Relaxed crystal structures

SrHgSiS4 (Ama2), relaxed in r2SCAN:
{"group": "Ama2", "cell": {"a": 10.376, "b": 10.276, "c": 6.4}, "sites": [["Sr", "4a", 0, 0, 0], ["Hg", "4b", 0.25, 0.1694, 0.4462], ["Si", "4b", 0.25, 0.2838, 0.9857], ["S", "8c", 0.0846, 0.2757, 0.1846], ["S", "4b", 0.25, 0.1031, 0.8118], ["S", "4b", 0.25, 0.4325, 0.7587]]}

SrZnSiSe4 (Ama2), relaxed in r2SCAN:
{"group": "Ama2", "cell": {"a": 10.9, "b": 10.698, "c": 6.383}, "sites": [["Sr", "4a", 0, 0, 0], ["Zn", "4b", 0.25, 0.1526, 0.4244], ["Si", "4b", 0.25, 0.2775, 0.9965], ["Se", "8c", 0.0858, 0.2607, 0.2189], ["Se", "4b", 0.25, 0.1011, 0.7905], ["Se", "4b", 0.25, 0.4375, 0.7659]]}

AgGaSiSe4 (I-4), relaxed in r2SCAN:
{"group": "I-4", "cell": {"a": 5.978, "c": 10.004}, "sites": [["Ag", "2a", 0, 0, 0], ["Ga", "2b", 0, 0, 0.5], ["Si", "2c", 0, 0.5, 0.25], ["Se", "8g", 0.2527, 0.2794, 0.1399]]}

AgInSiSe4 (I-4), relaxed in r2SCAN:
{"group": "I-4", "cell": {"a": 6.118, "c": 10.323}, "sites": [["Ag", "2a", 0, 0, 0], ["In", "2b", 0, 0, 0.5], ["Si", "2c", 0, 0.5, 0.25], ["Se", "8g", 0.235, 0.2707, 0.1446]]}

AuAlSiSe4 (I-4), relaxed in r2SCAN:
{"group": "I-4", "cell": {"a": 5.822, "c": 10.302}, "sites": [["Au", "2a", 0, 0, 0], ["Al", "2b", 0, 0, 0.5], ["Si", "2c", 0, 0.5, 0.25], ["Se", "8g", 0.2554, 0.2736, 0.1387]]}

AgAlSiTe4 (I-4), relaxed in r2SCAN:
{"group": "I-4", "cell": {"a": 6.359, "c": 11.111}, "sites": [["Ag", "2a", 0, 0, 0], ["Al", "2b", 0, 0, 0.5], ["Si", "2c", 0, 0.5, 0.25], ["Te", "8g", 0.2551, 0.2661, 0.1372]]}

AgGaSiSe4 (I-4), relaxed in r2SCAN:
{"group": "I-4", "cell": {"a": 5.81, "c": 10.295}, "sites": [["Ag", "2a", 0, 0, 0], ["Si", "2b", 0, 0, 0.5], ["Ga", "2c", 0, 0.5, 0.25], ["Se", "8g", 0.2827, 0.2709, 0.1333]]}

AgGaSiSe4 (I-4), relaxed in r2SCAN:
{"group": "I-4", "cell": {"a": 5.333, "c": 12.298}, "sites": [["Ga", "2a", 0, 0, 0], ["Si", "2b", 0, 0, 0.5], ["Ag", "2c", 0, 0.5, 0.25], ["Se", "8g", 0.2849, 0.2404, 0.1166]]}

AgGaSiSe4 (Pc), relaxed in r2SCAN:
{"group": "Pn", "cell": {"a": 8.281, "b": 6.61, "c": 6.462, "beta": 89.78}, "sites": [["Ag", "2a", 0.25, 0.3268, 0], ["Ga", "2a", 0.7579, 0.3115, -0.0032], ["Si", "2a", 0.0073, 0.82, -0.0031], ["Se", "2a", 0.2679, 0.3313, 0.4074], ["Se", "2a", 0.7501, 0.2902, 0.3744], ["Se", "2a", 0.0184, 0.8405, 0.3513], ["Se", "2a", 0.4907, 0.8613, 0.3562]]}

AgGaSiSe4 (P2221), relaxed in r2SCAN:
{"group": "P222_1", "cell": {"a": 10.049, "b": 5.983, "c": 5.953}, "sites": [["Ag", "2a", 0.8591, 0, 0], ["Ga", "2b", 0.137, 0.5, 0], ["Si", "2a", 0.3865, 0, 0], ["Se", "2c", 0, 0.2808, 0.25], ["Se", "4e", 0.2785, 0.2551, 0.7799], ["Se", "2d", 0.5, 0.2218, 0.25]]}
